Relaxed structures from a DFT study of gaseous TeF; name: tellurium monofluoride

They can include metastable forms and fragments. An ion may have rearranged or come apart. Learned potentials proposed many of the starting structures.

The neutral form of TeF (1 F and 1 Te atoms, doublet), relaxed in ωB97X-D3(BJ):
2
pbc="F F F"
Te 0.796 -0.127 -0.508
F -0.796 0.127 0.508

The cation of TeF (1 F and 1 Te atoms, charge +1, triplet), relaxed in ωB97X-D3(BJ):
2
pbc="F F F"
Te 0.748 -0.149 -0.508
F -0.748 0.149 0.508

The anion of TeF (1 F and 1 Te atoms, charge -1, singlet), relaxed in ωB97X-D3(BJ):
2
pbc="F F F"
Te 0.841 -0.15 -0.521
F -0.841 0.15 0.521
